Relaxed structures from a DFT study of cyclo[CH(SiH3)CHCHCHCH] adsorbed on Ru/Si-terminated CsCl-type RuSi(110)

They can include metastable forms and reference structures, such as a clean host or a free molecule. Learned potentials proposed many of the starting structures, and made any amorphous part.

A slab (C5H8Ru32Si33), relaxed in rev-vdW-DF2 with the first 32 atoms held:
78
Lattice="10.1525 0 0 -3.3842 9.5719 0 0 0 22.5" pbc="T T F"
Ru 0.846 1.196 6
Si 3.384 1.196 6
Ru 5.922 1.196 6
Si 8.46 1.196 6
Si 0 3.59 6
Ru 2.538 3.59 6
Si 5.076 3.59 6
Ru 7.614 3.59 6
Ru -0.846 5.982 6
Si 1.692 5.982 6
Ru 4.23 5.982 6
Si 6.768 5.982 6
Si -1.692 8.375 6
Ru 0.846 8.375 6
Si 3.384 8.375 6
Ru 5.922 8.375 6
Si 0 0 8.072
Ru 2.538 0 8.072
Si 5.076 0 8.072
Ru 7.614 0 8.072
Ru -0.846 2.393 8.072
Si 1.692 2.393 8.072
Ru 4.23 2.393 8.072
Si 6.768 2.393 8.072
Si -1.692 4.786 8.072
Ru 0.846 4.786 8.072
Si 3.384 4.786 8.072
Ru 5.922 4.786 8.072
Ru -2.538 7.179 8.072
Si 0 7.179 8.072
Ru 2.538 7.179 8.072
Si 5.076 7.179 8.072
Ru 0.798 1.24 10.132
Ru 5.914 1.191 10.141
Ru 2.59 3.548 10.143
Ru 7.617 3.6 10.14
Ru 4.287 5.948 10.143
Ru -0.848 5.971 10.067
Ru 0.857 8.382 10.067
Ru 5.865 8.406 10.132
Si 3.364 1.167 10.171
Si 8.467 1.192 10.225
Si 0.016 3.603 10.21
Si 5.067 3.596 10.164
Si 1.685 5.988 10.161
Si 6.789 6.012 10.171
Si -1.67 8.36 10.16
Si 3.377 8.356 10.21
Si 6.8 2.372 12.045
Ru 0.861 4.835 12.119
Ru 2.497 7.149 12.12
Ru -2.516 7.199 12.101
Ru -0.857 9.544 12.101
Si 1.69 2.419 12.239
Si -1.644 4.841 12.199
Si 5.052 7.173 12.24
Si -3.341 9.543 12.183
Si 1.658 9.508 12.199
Ru 7.613 0.048 12.324
Ru 4.247 2.389 12.303
Ru 9.263 2.379 12.323
Si 3.355 4.806 12.307
Ru 5.932 4.771 12.302
Si -0.014 7.188 12.483
H 4.199 2.059 13.959
H 6.219 4.931 13.959
Si 5.508 3.284 14.196
C 8.423 0.316 14.429
C 9.283 1.533 14.427
C 7.066 0.728 14.498
C 8.44 2.674 14.495
H 0.158 1.508 14.791
C 7.017 2.221 14.813
H 5.408 8.928 14.792
H 6.279 0.069 14.868
H 8.798 3.637 14.863
H 4.818 3.772 15.432
H 6.924 2.289 15.92

A slab (C5H8Ru32Si33), relaxed in rev-vdW-DF2 with the first 32 atoms held:
78
Lattice="10.1525 0 0 -3.3842 9.5719 0 0 0 22.5" pbc="T T F"
Ru 0.846 1.196 6
Si 3.384 1.196 6
Ru 5.922 1.196 6
Si 8.46 1.196 6
Si 0 3.59 6
Ru 2.538 3.59 6
Si 5.076 3.59 6
Ru 7.614 3.59 6
Ru -0.846 5.982 6
Si 1.692 5.982 6
Ru 4.23 5.982 6
Si 6.768 5.982 6
Si -1.692 8.375 6
Ru 0.846 8.375 6
Si 3.384 8.375 6
Ru 5.922 8.375 6
Si 0 0 8.072
Ru 2.538 0 8.072
Si 5.076 0 8.072
Ru 7.614 0 8.072
Ru -0.846 2.393 8.072
Si 1.692 2.393 8.072
Ru 4.23 2.393 8.072
Si 6.768 2.393 8.072
Si -1.692 4.786 8.072
Ru 0.846 4.786 8.072
Si 3.384 4.786 8.072
Ru 5.922 4.786 8.072
Ru -2.538 7.179 8.072
Si 0 7.179 8.072
Ru 2.538 7.179 8.072
Si 5.076 7.179 8.072
Ru 0.849 1.183 10.083
Ru 5.972 1.16 10.126
Ru 2.538 3.595 10.079
Ru 7.624 3.598 10.079
Ru -0.911 6.046 10.15
Ru 4.186 6.005 10.119
Ru 5.917 8.386 10.147
Si 3.375 1.198 10.176
Si 8.489 1.24 10.157
Si 0.013 3.598 10.163
Si 5.071 3.564 10.158
Si 1.681 5.96 10.175
Si 6.766 5.961 10.169
Ru 0.907 8.33 10.168
Si -1.694 8.393 10.223
Si 3.382 8.374 10.164
Ru 2.548 0.02 12.133
Ru -0.81 2.431 12.104
Ru 4.215 2.388 12.112
Ru 5.911 4.728 12.082
Ru 0.831 4.803 12.107
Si 5.112 7.125 12.087
Si 0.025 0.051 12.222
Si 0.009 7.191 12.245
Si 5.049 0.04 12.262
Ru 7.632 0.047 12.284
Si 6.761 2.398 12.259
Si 3.359 4.725 12.274
Si 8.458 4.775 12.255
Ru 7.529 7.186 12.342
Si 1.711 2.421 12.374
Ru 2.65 7.174 12.36
H 7.751 0.437 13.898
H 2.563 6.956 14.043
Si 3.776 8.289 14.235
H 6.227 5.625 14.463
C 6.395 6.706 14.48
C -2.468 7.269 14.654
H -1.569 6.668 14.795
C 5.365 7.605 15.133
C -2.648 8.576 15.292
H 2.987 8.85 15.379
H -1.835 9.273 15.494
C 6.198 8.764 15.598
H 4.943 7.037 15.988
H 9.163 0.084 16.065
